Relaxed structures: Pnnm In4Se3(010) on I-4 ZnAl2Te4(100)

3 cells of In4Se3(010) on 2 of ZnAl2Te4(100), with [001] along [001]; the film is strained by −2.9% and −3.4% in the plane and +3.8% along its normal. The learned potential PET-MAD placed the film on the substrate, for up to three pairs of terminations. DFT then relaxed up to 6 Å on each side of the interface, with the rest of the substrate held and the rest of the film rigid, and the same atoms of each slab alone.

The interface (24 Al, 72 In, 54 Se, 48 Te and 12 Zn atoms), relaxed in r2SCAN+rVV10:
210
Lattice="0 11.8358 0 -12.012 0 0 0 0 60.48" pbc="T T F"
Te -7.456 7.337 6.553
Te -1.45 7.337 6.553
Te -10.567 10.41 6.636
Te -4.561 10.41 6.636
Al -6.044 8.815 8.058
Al -0.038 8.815 8.058
Zn -8.61 6.426 8.581
Zn -2.604 6.426 8.581
Al -9.418 11.357 8.65
Al -3.412 11.357 8.65
Te -10.584 1.603 9.658
Te -4.578 1.603 9.658
Te -7.423 4.353 9.688
Te -1.417 4.353 9.688
Te -10.53 7.556 9.889
Te -4.524 7.556 9.889
Te -7.498 10.209 9.88
Te -1.492 10.209 9.88
Zn -6.01 0.029 11.297
Zn -0.004 0.029 11.297
Al -8.997 2.972 11.289
Al -2.991 2.972 11.289
Al -12.007 5.905 11.284
Al -6.001 5.905 11.284
Te -7.575 7.488 12.698
Te -1.569 7.488 12.698
Te -10.422 10.266 12.718
Te -4.416 10.266 12.718
Te -7.44 1.57 12.874
Te -1.434 1.57 12.874
Te -10.599 4.348 12.854
Te -4.593 4.348 12.854
Al -9.009 0 14.288
Al -3.003 0 14.288
Zn -9.009 5.918 14.288
Zn -3.003 5.918 14.288
Al -6.006 8.877 14.288
Al 0 8.877 14.288
Te -10.578 1.57 15.701
Te -4.572 1.57 15.701
Te -7.419 4.348 15.721
Te -1.413 4.348 15.721
Te -10.443 7.488 15.877
Te -4.437 7.488 15.877
Te -7.596 10.266 15.857
Te -1.59 10.266 15.857
Zn -6.006 0 17.291
Zn 0 0 17.291
Al -9.009 2.959 17.291
Al -3.003 2.959 17.291
Al -6.006 5.918 17.291
Al 0 5.918 17.291
Te -7.575 7.488 18.704
Te -1.569 7.488 18.704
Te -10.422 10.266 18.724
Te -4.416 10.266 18.724
Te -7.44 1.57 18.88
Te -1.434 1.57 18.88
Te -10.599 4.348 18.86
Te -4.593 4.348 18.86
Zn -9.021 5.956 20.284
Zn -2.999 5.953 20.286
Al -6.023 8.904 20.282
Al -0.009 8.886 20.301
Al -9.018 11.825 20.306
Al -2.997 11.808 20.302
Te -10.49 1.622 21.729
Te -4.476 1.628 21.687
Te -7.553 4.279 21.708
Te -1.531 4.288 21.725
Te -10.455 7.506 21.942
Te -4.433 7.564 21.898
Te -7.599 10.259 21.902
Te -1.575 10.269 21.905
Al -5.601 5.461 22.831
Zn -6.32 0.446 23.024
Al -11.618 5.41 22.957
Zn -0.4 0.515 23.073
Al -2.966 2.849 23.542
Al -8.992 2.891 23.55
Te -4.382 4.617 24.843
Te -7.596 1.309 25.03
Te -10.422 4.52 24.977
Te -1.61 1.377 25.087
In -6.898 3.841 26.887
Se -5.176 10.717 27.628
Se -5.084 6.773 27.701
Se -4.534 2.817 27.86
In -8 6.742 27.952
In -8.057 10.646 27.995
In -4.948 0.761 29.431
In -4.939 8.787 29.384
In -4.771 4.877 29.491
Se -7.525 0.865 30.22
Se -7.412 4.805 30.236
Se -7.505 8.749 30.337
In -3.607 0.828 31.849
In -3.613 8.785 31.835
In -3.567 4.853 31.943
In -7.491 2.83 32.081
In -7.46 6.722 32.138
In -7.487 10.784 32.127
Se -11.016 0.858 32.283
Se -10.99 4.803 32.28
Se -11.001 8.744 32.291
Se -5.011 2.835 33.048
Se -5.002 6.823 33.128
Se -5.027 10.726 33.128
In -1.322 0.864 33.436
In -1.317 8.758 33.431
In -1.271 4.81 33.463
In -9.78 2.823 33.66
In -9.771 6.775 33.669
In -9.786 10.726 33.666
Se -1.493 2.841 35.229
Se -1.493 6.786 35.229
Se -1.493 10.731 35.229
In -4.531 0.945 35.559
In -4.531 4.89 35.559
In -4.531 8.836 35.559
Se -7.431 0.858 35.656
Se -7.431 4.803 35.656
Se -7.431 8.748 35.656
In -10.972 2.816 36.166
In -10.972 6.761 36.166
In -10.972 10.707 36.166
In -7.533 2.829 37.392
In -7.533 6.775 37.392
In -7.533 10.72 37.392
Se -11.064 0.843 37.902
Se -11.064 4.788 37.902
Se -11.064 8.733 37.902
In -1.958 0.749 38.01
In -1.958 4.694 38.01
In -1.958 8.64 38.01
Se -5.001 2.8 38.345
Se -5.001 6.745 38.345
Se -5.001 10.691 38.345
In -8.972 2.861 39.757
In -8.972 6.807 39.757
In -8.972 10.752 39.757
In -5.159 0.828 40.146
In -5.159 4.773 40.146
In -5.159 8.719 40.146
Se -1.581 2.836 40.453
Se -1.581 6.781 40.453
Se -1.581 10.726 40.453
Se -7.589 0.868 41.132
Se -7.589 4.813 41.132
Se -7.589 8.758 41.132
In -11.165 2.811 41.443
In -11.165 6.756 41.443
In -11.165 10.701 41.443
In -2.962 0.868 41.827
In -2.962 4.813 41.827
In -2.962 8.759 41.827
Se -11.008 0.841 43.244
Se -11.008 4.786 43.244
Se -11.008 8.731 43.244
In -7.961 2.729 43.58
In -7.961 6.675 43.58
In -7.961 10.62 43.58
Se -5.064 2.82 43.681
Se -5.064 6.765 43.681
Se -5.064 10.71 43.681
In -1.528 0.865 44.195
In -1.528 4.811 44.195
In -1.528 8.756 44.195
In -4.967 0.849 45.416
In -4.967 4.795 45.416
In -4.967 8.74 45.416
Se -1.423 2.841 45.93
Se -1.423 6.786 45.93
Se -1.423 10.732 45.93
In -10.527 2.912 46.024
In -10.527 6.857 46.024
In -10.527 10.802 46.024
Se -7.5 0.871 46.363
Se -7.5 4.816 46.363
Se -7.5 8.761 46.363
In -3.74 0.87 47.885
In -3.74 4.815 47.885
In -3.74 8.761 47.885
In -7.294 2.842 48.159
In -7.294 6.787 48.159
In -7.294 10.732 48.159
Se -10.932 0.882 48.48
Se -10.932 4.828 48.48
Se -10.932 8.773 48.48
Se -4.943 2.842 49.265
Se -4.943 6.787 49.265
Se -4.943 10.732 49.265
In -1.409 0.87 49.373
In -1.409 4.815 49.373
In -1.409 8.76 49.373
In -9.562 2.854 49.76
In -9.562 6.8 49.76
In -9.562 10.745 49.76
Se -1.441 2.845 51.231
Se -1.441 6.79 51.231
Se -1.441 10.735 51.231
In -10.861 2.852 52.21
In -10.861 6.797 52.21
In -10.861 10.742 52.21
In -1.958 0.866 53.59
In -1.958 4.811 53.59
In -1.958 8.756 53.59
Se -11.096 0.88 53.901
Se -11.096 4.825 53.901
Se -11.096 8.77 53.901

The strained slab of Pnnm In4Se3(010) alone (72 In and 54 Se atoms), relaxed in r2SCAN+rVV10:
126
Lattice="0 11.8358 0 -12.012 0 0 0 0 40.32" pbc="T T F"
Se -5.123 2.862 7.061
Se -5.123 6.807 7.06
Se -5.123 10.752 7.061
In -7.97 2.858 7.412
In -7.97 6.802 7.412
In -7.97 10.747 7.412
In -4.913 0.889 8.744
In -4.913 4.835 8.744
In -4.913 8.78 8.744
Se -7.509 0.883 9.705
Se -7.509 4.828 9.705
Se -7.509 8.773 9.705
In -3.601 0.895 11.181
In -3.601 4.84 11.181
In -3.601 8.785 11.181
In -7.472 2.855 11.579
In -7.472 6.801 11.579
In -7.472 10.746 11.579
Se -11.019 0.867 11.666
Se -11.019 4.813 11.665
Se -11.019 8.758 11.665
Se -4.986 2.867 12.459
Se -4.986 6.812 12.459
Se -4.986 10.757 12.459
In -1.339 0.878 12.804
In -1.34 4.824 12.804
In -1.339 8.769 12.804
In -9.817 2.839 13.049
In -9.817 6.785 13.049
In -9.817 10.73 13.049
Se -1.536 2.853 14.598
Se -1.536 6.799 14.598
Se -1.536 10.744 14.598
In -4.574 0.958 14.928
In -4.574 4.903 14.928
In -4.574 8.849 14.928
Se -7.475 0.871 15.025
Se -7.475 4.816 15.025
Se -7.475 8.761 15.025
In -11.015 2.829 15.535
In -11.015 6.774 15.535
In -11.015 10.72 15.535
In -7.577 2.842 16.762
In -7.577 6.788 16.762
In -7.577 10.733 16.762
Se -11.107 0.856 17.271
Se -11.107 4.801 17.271
Se -11.107 8.746 17.271
In -2.002 0.762 17.379
In -2.002 4.707 17.379
In -2.002 8.653 17.379
Se -5.045 2.813 17.714
Se -5.045 6.758 17.714
Se -5.045 10.704 17.714
In -9.015 2.874 19.126
In -9.015 6.82 19.126
In -9.015 10.765 19.126
In -5.202 0.841 19.515
In -5.202 4.786 19.515
In -5.202 8.732 19.515
Se -1.625 2.849 19.823
Se -1.625 6.794 19.823
Se -1.625 10.739 19.823
Se -7.633 0.881 20.501
Se -7.633 4.826 20.501
Se -7.633 8.771 20.501
In -11.208 2.824 20.812
In -11.208 6.769 20.812
In -11.208 10.714 20.812
In -3.005 0.881 21.196
In -3.005 4.826 21.196
In -3.005 8.772 21.196
Se -11.051 0.854 22.613
Se -11.051 4.799 22.613
Se -11.051 8.744 22.613
In -8.005 2.742 22.949
In -8.005 6.688 22.949
In -8.005 10.633 22.949
Se -5.108 2.833 23.05
Se -5.108 6.778 23.05
Se -5.108 10.723 23.05
In -1.571 0.878 23.564
In -1.571 4.824 23.564
In -1.571 8.769 23.564
In -5.011 0.862 24.785
In -5.011 4.808 24.785
In -5.011 8.753 24.785
Se -1.467 2.854 25.299
Se -1.467 6.799 25.299
Se -1.467 10.745 25.299
In -10.571 2.925 25.393
In -10.571 6.87 25.393
In -10.571 10.815 25.393
Se -7.543 0.884 25.732
Se -7.543 4.829 25.732
Se -7.543 8.774 25.732
In -3.784 0.883 27.254
In -3.784 4.828 27.254
In -3.784 8.774 27.254
In -7.338 2.855 27.528
In -7.338 6.8 27.528
In -7.338 10.745 27.528
Se -10.976 0.895 27.849
Se -10.976 4.841 27.849
Se -10.976 8.786 27.849
Se -4.987 2.855 28.634
Se -4.987 6.8 28.634
Se -4.987 10.745 28.634
In -1.453 0.883 28.742
In -1.453 4.828 28.742
In -1.453 8.773 28.742
In -9.606 2.867 29.13
In -9.606 6.812 29.13
In -9.606 10.758 29.13
Se -1.485 2.858 30.6
Se -1.485 6.803 30.6
Se -1.485 10.748 30.6
In -10.904 2.865 31.579
In -10.904 6.81 31.579
In -10.904 10.755 31.579
In -2.001 0.879 32.959
In -2.001 4.824 32.959
In -2.001 8.769 32.959
Se -11.14 0.893 33.27
Se -11.14 4.838 33.27
Se -11.14 8.783 33.27
